Relaxed structures: P42/mnm TiO2(100) on F-43m BeTe(100)

7 cells of TiO2(100) on 6 of BeTe(100), with [01-1] along [001]; the film is strained by +3.5% and −2.8% in the plane and −0.6% along its normal. The learned potential PET-MAD placed the film on the substrate, for up to three pairs of terminations. DFT then relaxed up to 6 Å on each side of the interface, with the rest of the substrate held and the rest of the film rigid, and the same atoms of each slab alone.

The interface (42 Be, 112 O, 42 Te and 56 Ti atoms), relaxed in r2SCAN+rVV10:
252
Lattice="3.9915 3.9915 0 -11.9745 11.9745 0 0 0 51.2" pbc="T T F"
Te -1.991 3.789 6.818
Te 1.998 4.192 6.821
Te -5.982 7.781 6.818
Te -1.994 8.183 6.821
Te -9.974 11.772 6.818
Te -5.985 12.175 6.821
Be -1.915 5.987 7.064
Be -5.907 9.978 7.064
Be -9.898 13.97 7.064
Be 0.003 0.01 8.283
Be -3.988 4.002 8.283
Be 0.004 3.984 8.286
Be -7.98 7.993 8.283
Be -3.988 7.975 8.286
Be -7.98 11.967 8.286
Te 0.015 1.995 9.742
Te -3.977 5.987 9.742
Te -0.015 5.99 9.733
Te -7.968 9.978 9.742
Te -4.006 9.981 9.733
Te -7.998 13.973 9.733
Be -1.996 1.996 11.139
Be 1.996 1.996 11.139
Be -5.987 5.987 11.139
Be -1.996 5.987 11.139
Be -9.979 9.979 11.139
Be -5.987 9.979 11.139
Te -1.996 3.991 12.55
Te 1.996 3.991 12.55
Te -5.987 7.983 12.55
Te -1.996 7.983 12.55
Te -9.979 11.975 12.55
Te -5.987 11.975 12.55
Be 0 0 13.961
Be -3.991 3.991 13.961
Be 0 3.991 13.961
Be -7.983 7.983 13.961
Be -3.992 7.983 13.961
Be -7.983 11.975 13.961
Te 0 1.996 15.373
Te -3.992 5.987 15.373
Te 0 5.987 15.373
Te -7.983 9.979 15.373
Te -3.991 9.979 15.373
Te -7.983 13.97 15.373
Be -1.996 1.996 16.784
Be 1.996 1.996 16.784
Be -5.987 5.987 16.784
Be -1.996 5.987 16.784
Be -9.979 9.979 16.784
Be -5.987 9.979 16.784
Te -1.996 3.991 18.195
Te 1.996 3.991 18.195
Te -5.987 7.983 18.195
Te -1.996 7.983 18.195
Te -9.979 11.975 18.195
Te -5.987 11.975 18.195
Be -3.994 3.995 19.534
Be -0.006 3.857 19.566
Be -7.974 8.051 19.645
Be -3.983 8.117 19.574
Be -7.994 15.884 19.637
Be -7.979 11.962 19.682
Te -0.028 5.909 20.809
Te -3.97 6.072 20.83
Te -0.056 1.893 21.046
Te -7.94 9.982 21.138
Te -3.91 10.072 21.076
Te -8.022 13.94 21.124
Be -1.993 5.98 22.163
Be 1.823 5.859 22.324
Be -5.791 6.112 22.392
Be -5.884 10.083 22.591
Be -10.064 13.849 22.582
Be -5.998 13.953 22.608
Te -2.383 4.002 23.495
Te -1.599 7.951 23.519
Te 1.565 3.964 23.871
Te -5.431 8.016 23.991
Te -5.887 12.003 24.021
Te -10.126 11.907 24.065
Be -0.551 3.55 24.915
Be -3.312 8.364 25.124
Be -8.024 11.91 25.366
O -0.947 3.167 26.307
O -8.081 13.209 26.402
O 3.111 4.237 26.531
O -1.882 5.954 26.479
O -2.754 8.761 26.46
O -7.698 10.688 26.454
O -7.308 7.62 26.565
Ti -6.969 9.176 27.421
Ti -8.01 14.838 27.387
Ti -6.349 6.387 27.546
Ti -1.741 7.443 27.548
Ti -0.505 1.697 27.567
Ti -1.102 4.67 27.601
Ti -7.272 12.061 27.778
O -4.912 5.157 28.169
O -5.523 8.031 28.22
O -11.14 12.548 28.249
O -0.363 6.293 28.339
O -5.991 10.81 28.272
O -6.59 13.782 28.298
O 0.214 3.469 28.393
O -2.439 4.248 28.742
O -9.242 14.515 28.735
O 2.154 5.442 28.792
O -3.014 7.116 28.788
O -8.134 8.867 28.805
O -3.536 9.96 28.851
O -8.645 11.69 28.894
Ti 1.498 3.754 29.737
Ti -3.694 5.465 29.719
Ti 0.918 6.599 29.808
Ti -4.274 8.326 29.751
Ti -9.364 10.051 29.8
Ti -4.783 11.179 29.78
Ti -9.932 12.899 29.766
O 0.899 2.155 30.642
O -4.863 6.69 30.592
O -0.273 7.865 30.613
O -5.41 9.565 30.637
O -10.528 11.295 30.645
O -6 12.401 30.605
O 0.345 5.014 30.664
O -1.669 3.022 31.08
O 2.906 4.161 31.082
O -2.254 5.851 31.061
O -7.39 7.574 31.091
O -2.846 8.693 31.097
O -7.966 10.412 31.116
O -8.518 13.284 31.09
Ti -0.534 1.769 32.031
Ti -1.105 4.62 32.031
Ti -6.237 6.331 32.031
Ti -1.675 7.471 32.031
Ti -6.807 9.182 32.031
Ti -7.377 12.033 32.031
Ti -7.947 14.884 32.031
O 0.051 3.396 32.951
O -5.081 5.107 32.951
O -0.52 6.247 32.951
O -5.652 7.958 32.951
O -6.222 10.809 32.951
O -11.354 12.519 32.951
O -6.792 13.66 32.951
O -2.517 4.254 33.391
O 2.045 5.394 33.391
O -3.087 7.105 33.391
O -8.219 8.815 33.391
O -3.658 9.956 33.391
O -8.79 11.666 33.391
O -9.36 14.518 33.391
Ti 1.461 3.765 34.311
Ti -3.671 5.476 34.311
Ti 0.891 6.616 34.311
Ti -4.241 8.327 34.311
Ti -9.373 10.038 34.311
Ti -4.811 11.178 34.311
Ti -9.943 12.889 34.311
O 0.876 2.141 35.232
O 0.306 4.992 35.232
O -4.826 6.703 35.232
O -0.264 7.843 35.232
O -5.396 9.554 35.232
O -10.528 11.265 35.232
O -5.966 12.405 35.232
O -1.686 2.994 35.669
O 2.876 4.135 35.669
O -2.256 5.846 35.669
O -7.388 7.556 35.669
O -2.826 8.697 35.669
O -7.958 10.407 35.669
O -8.528 13.258 35.669
Ti -0.534 1.769 36.592
Ti -1.105 4.62 36.592
Ti -6.237 6.331 36.592
Ti -1.675 7.471 36.592
Ti -6.807 9.182 36.592
Ti -7.377 12.033 36.592
Ti -7.947 14.884 36.592
O 0.051 3.396 37.512
O -5.081 5.107 37.512
O -0.52 6.247 37.512
O -5.652 7.958 37.512
O -6.222 10.809 37.512
O -11.354 12.519 37.512
O -6.792 13.66 37.512
O -2.517 4.254 37.951
O 2.045 5.394 37.951
O -3.087 7.105 37.951
O -8.219 8.815 37.951
O -3.658 9.956 37.951
O -8.79 11.666 37.951
O -9.36 14.518 37.951
Ti 1.461 3.765 38.872
Ti -3.671 5.476 38.872
Ti 0.891 6.616 38.872
Ti -4.241 8.327 38.872
Ti -9.373 10.038 38.872
Ti -4.811 11.178 38.872
Ti -9.943 12.889 38.872
O 0.928 2.168 39.8
O 0.358 5.019 39.8
O -4.774 6.73 39.8
O -0.213 7.87 39.8
O -5.345 9.581 39.8
O -10.476 11.291 39.8
O -5.915 12.432 39.8
O -1.642 3.016 40.255
O 2.92 4.156 40.255
O -2.212 5.867 40.255
O -7.344 7.577 40.255
O -2.783 8.718 40.255
O -7.915 10.428 40.255
O -8.485 13.279 40.255
Ti -0.565 1.752 41.176
Ti -1.136 4.603 41.176
Ti -6.268 6.314 41.176
Ti -1.706 7.454 41.176
Ti -6.838 9.165 41.176
Ti -7.408 12.016 41.176
Ti -7.978 14.867 41.176
O 0.154 3.416 42.068
O -4.978 5.126 42.068
O -0.416 6.267 42.068
O -5.548 7.977 42.068
O -6.118 10.829 42.068
O -11.25 12.539 42.068
O -6.689 13.68 42.068
O -2.303 4.327 42.596
O 2.259 5.467 42.596
O -2.873 7.178 42.596
O -8.005 8.888 42.596
O -3.443 10.029 42.596
O -8.575 11.739 42.596
O -9.145 14.59 42.596
Ti 1.381 3.732 43.393
Ti -3.751 5.442 43.393
Ti 0.81 6.583 43.393
Ti -4.321 8.293 43.393
Ti -9.453 10.004 43.393
Ti -4.892 11.144 43.393
Ti -10.024 12.855 43.393
O 1.201 2.235 44.401
O -3.931 3.946 44.401
O 0.631 5.086 44.401
O -4.501 6.797 44.401
O -5.072 9.648 44.401
O -10.203 11.359 44.401
O -5.642 12.499 44.401

The strained slab of P42/mnm TiO2(100) alone (112 O and 56 Ti atoms), relaxed in r2SCAN+rVV10:
168
Lattice="3.9915 3.9915 0 -11.9745 11.9745 0 0 0 32" pbc="T T F"
O -1.377 3.076 7.049
O 3.185 4.217 7.05
O -1.947 5.927 7.05
O -7.079 7.638 7.05
O -2.517 8.778 7.05
O -7.65 10.489 7.05
O -8.219 13.34 7.05
Ti -0.628 1.724 8.056
Ti -1.199 4.576 8.056
Ti -1.769 7.427 8.056
Ti -6.901 9.137 8.056
Ti -2.339 10.278 8.056
Ti -7.471 11.988 8.056
Ti -8.041 14.839 8.056
O 0.239 3.451 8.863
O -4.893 5.162 8.863
O -0.331 6.302 8.863
O -5.463 8.013 8.863
O -6.033 10.864 8.863
O -11.165 12.575 8.863
O -6.603 13.715 8.863
O -2.428 4.257 9.39
O 2.134 5.398 9.39
O -2.998 7.108 9.39
O -8.13 8.819 9.39
O -3.568 9.959 9.39
O -8.7 11.67 9.39
O -9.27 14.521 9.39
Ti 1.419 3.731 10.277
Ti -3.712 5.441 10.278
Ti 0.849 6.582 10.278
Ti -4.282 8.292 10.277
Ti -9.414 10.003 10.277
Ti -4.853 11.143 10.278
Ti -9.985 12.854 10.278
O 0.901 2.145 11.201
O 0.33 4.996 11.201
O -4.801 6.706 11.201
O -0.24 7.847 11.2
O -5.372 9.557 11.2
O -10.504 11.268 11.2
O -5.942 12.408 11.2
O -1.665 3.006 11.656
O 2.897 4.147 11.656
O -2.235 5.857 11.656
O -7.367 7.568 11.656
O -2.805 8.708 11.656
O -7.937 10.419 11.656
O -8.507 13.27 11.656
Ti -0.55 1.757 12.58
Ti -1.12 4.609 12.58
Ti -6.252 6.319 12.58
Ti -1.69 7.46 12.58
Ti -6.822 9.17 12.58
Ti -7.393 12.021 12.58
Ti -7.963 14.873 12.58
O 0.035 3.385 13.5
O -0.535 6.236 13.5
O -5.667 7.946 13.5
O -1.105 9.087 13.5
O -6.237 10.797 13.5
O -11.369 12.508 13.5
O -6.808 13.649 13.5
O -2.533 4.242 13.94
O 2.029 5.383 13.94
O -3.103 7.093 13.94
O -8.235 8.804 13.94
O -3.673 9.944 13.94
O -8.805 11.655 13.94
O -9.375 14.506 13.94
Ti 1.445 3.754 14.86
Ti -3.687 5.465 14.86
Ti 0.875 6.605 14.86
Ti -4.257 8.316 14.86
Ti -9.389 10.026 14.86
Ti -4.827 11.167 14.86
Ti -9.959 12.877 14.86
O 0.861 2.13 15.781
O 0.291 4.981 15.781
O -4.841 6.692 15.781
O -0.28 7.832 15.781
O -5.411 9.543 15.781
O -10.543 11.253 15.781
O -5.982 12.394 15.781
O -1.702 2.983 16.218
O 2.86 4.123 16.218
O -2.272 5.834 16.218
O -7.404 7.545 16.218
O -2.842 8.685 16.218
O -7.974 10.396 16.218
O -8.544 13.247 16.218
Ti -0.55 1.757 17.141
Ti -1.12 4.609 17.141
Ti -6.252 6.319 17.141
Ti -1.69 7.46 17.141
Ti -6.822 9.17 17.141
Ti -7.393 12.021 17.141
Ti -7.963 14.873 17.141
O 0.035 3.385 18.061
O -0.535 6.236 18.061
O -5.667 7.946 18.061
O -1.105 9.087 18.061
O -6.237 10.797 18.061
O -11.369 12.508 18.061
O -6.808 13.649 18.061
O -2.533 4.242 18.5
O 2.029 5.383 18.5
O -3.103 7.093 18.5
O -8.235 8.804 18.5
O -3.673 9.944 18.5
O -8.805 11.655 18.5
O -9.375 14.506 18.5
Ti 1.445 3.754 19.421
Ti -3.687 5.465 19.421
Ti 0.875 6.605 19.421
Ti -4.257 8.316 19.421
Ti -9.389 10.026 19.421
Ti -4.827 11.167 19.421
Ti -9.959 12.877 19.421
O 0.912 2.157 20.35
O 0.342 5.008 20.35
O -4.79 6.718 20.35
O -0.228 7.859 20.35
O -5.36 9.569 20.35
O -10.492 11.28 20.35
O -5.93 12.421 20.35
O -1.658 3.004 20.804
O 2.904 4.145 20.804
O -2.228 5.855 20.804
O -7.36 7.566 20.804
O -2.798 8.706 20.804
O -7.93 10.417 20.804
O -8.5 13.268 20.804
Ti -0.581 1.741 21.726
Ti -1.151 4.592 21.726
Ti -6.283 6.302 21.726
Ti -1.721 7.443 21.726
Ti -6.853 9.153 21.726
Ti -7.423 12.005 21.726
Ti -7.994 14.856 21.726
O 0.138 3.404 22.617
O -4.994 5.115 22.617
O -0.432 6.255 22.617
O -5.564 7.966 22.617
O -6.134 10.817 22.617
O -11.266 12.528 22.617
O -6.704 13.668 22.617
O -2.318 4.315 23.145
O 2.243 5.456 23.145
O -2.889 7.166 23.145
O -8.021 8.877 23.145
O -3.459 10.017 23.145
O -8.591 11.728 23.145
O -9.161 14.579 23.145
Ti 1.365 3.72 23.942
Ti -3.767 5.431 23.942
Ti 0.795 6.571 23.942
Ti -4.337 8.282 23.942
Ti -9.469 9.993 23.942
Ti -4.907 11.133 23.942
Ti -10.039 12.844 23.942
O 1.185 2.224 24.95
O 0.615 5.075 24.95
O -4.517 6.786 24.95
O 0.045 7.926 24.95
O -5.087 9.637 24.95
O -10.219 11.347 24.95
O -5.657 12.488 24.95

The interface (42 Be, 112 O, 42 Te and 56 Ti atoms), relaxed in r2SCAN+rVV10:
252
Lattice="3.9915 3.9915 0 -11.9745 11.9745 0 0 0 56" pbc="T T F"
Te -1.99 3.984 7.53
Te -5.982 7.976 7.53
Te -9.973 11.967 7.53
Be -3.439 3.992 9.289
Be -0.546 3.994 9.295
Be -7.43 7.983 9.289
Be -4.538 7.985 9.295
Be -11.422 11.975 9.289
Be -8.529 11.977 9.295
Te 0 1.996 10.541
Te -3.992 5.988 10.541
Te 0.001 5.991 10.543
Te -7.983 9.979 10.541
Te -3.99 9.982 10.543
Te -7.981 13.974 10.543
Be 1.996 2.022 11.965
Be -1.996 6.014 11.965
Be 1.996 5.963 11.966
Be -5.987 10.005 11.965
Be -1.996 9.955 11.966
Be -5.987 13.946 11.966
Te -1.996 3.991 13.368
Te 1.996 3.991 13.368
Te -5.987 7.983 13.368
Te -1.996 7.983 13.368
Te -9.979 11.975 13.368
Te -5.987 11.975 13.368
Be 0 0 14.78
Be -3.991 3.991 14.78
Be 0 3.991 14.78
Be -7.983 7.983 14.78
Be -3.992 7.983 14.78
Be -7.983 11.975 14.78
Te 0 1.996 16.191
Te -3.992 5.987 16.191
Te 0 5.987 16.191
Te -7.983 9.979 16.191
Te -3.991 9.979 16.191
Te -7.983 13.97 16.191
Be -1.996 1.996 17.602
Be 1.996 1.996 17.602
Be -5.987 5.987 17.602
Be -1.996 5.987 17.602
Be -9.979 9.979 17.602
Be -5.987 9.979 17.602
Te -1.996 3.991 19.013
Te 1.996 3.991 19.013
Te -5.987 7.983 19.013
Te -1.996 7.983 19.013
Te -9.979 11.975 19.013
Te -5.987 11.975 19.013
Be 0 0 20.424
Be -3.991 3.991 20.424
Be 0 3.991 20.424
Be -7.983 7.983 20.424
Be -3.992 7.983 20.424
Be -7.983 11.975 20.424
Te 0.002 1.995 21.831
Te -4.008 5.989 21.845
Te -0.009 5.988 21.811
Te -7.971 9.976 21.847
Te -3.994 9.978 21.831
Te -7.973 13.969 21.815
Be -1.983 5.989 23.223
Be 1.966 5.99 23.211
Be -9.947 13.969 23.216
Be -6.002 13.967 23.231
Be -5.956 9.976 23.26
Be -2.033 9.978 23.26
Te -2.01 3.992 24.638
Te 1.998 3.995 24.63
Te -9.963 11.975 24.648
Te -5.992 7.982 24.71
Te -2.012 7.964 24.679
Te -5.976 11.986 24.686
Be 0.006 0.535 25.877
Be -0.005 3.467 25.871
Be -3.998 4.483 25.934
Be -3.995 7.413 25.976
Be -7.986 8.535 25.987
Be -7.978 11.484 25.95
Te -0.013 2.003 27.602
Te -3.993 5.922 27.7
Te -7.996 10.034 27.712
O -1.117 2.06 30.602
O 0.031 6.664 30.557
O -2.822 7.248 30.561
O -5.669 7.803 30.561
O -4.546 12.295 30.587
O -7.387 12.941 30.552
O -10.245 13.488 30.582
Ti 0.389 2.274 31.596
Ti -2.466 2.844 31.577
Ti -1.32 7.414 31.566
Ti -4.174 7.987 31.578
Ti -7.028 8.542 31.566
Ti -5.886 13.102 31.561
Ti -8.737 13.678 31.573
O -8.153 9.989 32.349
O 2.118 3.145 32.38
O -0.74 3.72 32.371
O -3.592 4.286 32.377
O -2.446 8.849 32.382
O -5.296 9.418 32.379
O -7.012 14.542 32.382
O 0.071 1.047 32.924
O 1.206 5.61 32.911
O -1.643 6.182 32.899
O -4.493 6.752 32.906
O -3.347 11.316 32.913
O -6.208 11.883 32.903
O -9.056 12.449 32.906
Ti 2.391 4.322 33.801
Ti -0.461 4.9 33.792
Ti -3.31 5.467 33.791
Ti -2.168 10.027 33.796
Ti -5.018 10.597 33.793
Ti -7.869 11.164 33.783
Ti -10.721 11.726 33.795
O 0.802 3.801 34.713
O -2.045 4.374 34.713
O -4.893 4.945 34.717
O -3.757 9.506 34.716
O -6.61 10.072 34.708
O -9.452 10.64 34.711
O -8.32 15.205 34.718
O -1.186 1.806 35.174
O -0.044 6.37 35.171
O -2.893 6.942 35.17
O -5.744 7.511 35.174
O -4.606 12.071 35.173
O -7.456 12.64 35.17
O -10.307 13.21 35.175
Ti 0.419 2.353 36.095
Ti -2.432 2.924 36.095
Ti -1.292 7.485 36.095
Ti -4.143 8.055 36.095
Ti -6.994 8.626 36.095
Ti -5.854 13.187 36.095
Ti -8.705 13.758 36.095
O 2.046 2.938 37.015
O -0.805 3.509 37.015
O -3.656 4.079 37.015
O -2.516 8.64 37.015
O -5.367 9.211 37.015
O -8.218 9.781 37.015
O -7.077 14.343 37.015
O 0.053 0.941 37.455
O 1.193 5.502 37.455
O -1.658 6.073 37.455
O -4.509 6.643 37.455
O -3.369 11.204 37.455
O -6.22 11.775 37.455
O -9.071 12.345 37.455
Ti 2.415 4.348 38.376
Ti -0.436 4.919 38.376
Ti -3.287 5.489 38.376
Ti -2.146 10.051 38.376
Ti -4.997 10.621 38.376
Ti -7.848 11.191 38.376
Ti -10.7 11.761 38.376
O 0.791 3.764 39.296
O -2.06 4.334 39.296
O -0.919 8.896 39.296
O -3.77 9.466 39.296
O -6.622 10.037 39.296
O -9.473 10.607 39.296
O -8.332 15.168 39.296
O -1.207 1.772 39.734
O -0.066 6.334 39.734
O -2.917 6.904 39.734
O -5.768 7.474 39.734
O -4.628 12.036 39.734
O -7.479 12.606 39.734
O -10.33 13.176 39.734
Ti 0.419 2.353 40.656
Ti -2.432 2.924 40.656
Ti -1.292 7.485 40.656
Ti -4.143 8.055 40.656
Ti -6.994 8.626 40.656
Ti -5.854 13.187 40.656
Ti -8.705 13.758 40.656
O 2.046 2.938 41.576
O -0.805 3.509 41.576
O -3.656 4.079 41.576
O -2.516 8.64 41.576
O -5.367 9.211 41.576
O -8.218 9.781 41.576
O -7.077 14.343 41.576
O 0.053 0.941 42.016
O 1.193 5.502 42.016
O -1.658 6.073 42.016
O -4.509 6.643 42.016
O -3.369 11.204 42.016
O -6.22 11.775 42.016
O -9.071 12.345 42.016
Ti 2.415 4.348 42.936
Ti -0.436 4.919 42.936
Ti -3.287 5.489 42.936
Ti -2.146 10.051 42.936
Ti -4.997 10.621 42.936
Ti -7.848 11.191 42.936
Ti -10.7 11.761 42.936
O 0.818 3.815 43.865
O -2.033 4.386 43.865
O -4.884 4.956 43.865
O -3.744 9.518 43.865
O -6.595 10.088 43.865
O -9.446 10.658 43.865
O -8.306 15.22 43.865
O -1.185 1.816 44.319
O -0.045 6.377 44.319
O -2.896 6.948 44.319
O -5.747 7.518 44.319
O -4.607 12.08 44.319
O -7.458 12.65 44.319
O -10.309 13.22 44.319
Ti 0.402 2.322 45.241
Ti -2.449 2.893 45.241
Ti -1.309 7.454 45.241
Ti -4.16 8.024 45.241
Ti -7.011 8.595 45.241
Ti -5.87 13.156 45.241
Ti -8.722 13.727 45.241
O 2.066 3.042 46.132
O -0.785 3.612 46.132
O -3.636 4.182 46.132
O -2.496 8.744 46.132
O -5.347 9.314 46.132
O -8.198 9.884 46.132
O -7.058 14.446 46.132
O 0.125 1.155 46.66
O 1.266 5.717 46.66
O -1.585 6.287 46.66
O -4.436 6.857 46.66
O -7.287 7.428 46.66
O -6.147 11.989 46.66
O -8.998 12.559 46.66
Ti 2.382 4.268 47.458
Ti -0.469 4.839 47.458
Ti -3.321 5.409 47.458
Ti -2.18 9.97 47.458
Ti -5.031 10.541 47.458
Ti -7.882 11.111 47.458
Ti -10.733 11.681 47.458
O 0.885 4.088 48.465
O -1.966 4.659 48.465
O -4.817 5.229 48.465
O -3.676 9.791 48.465
O -6.528 10.361 48.465
O -9.379 10.931 48.465
O -8.238 15.493 48.465
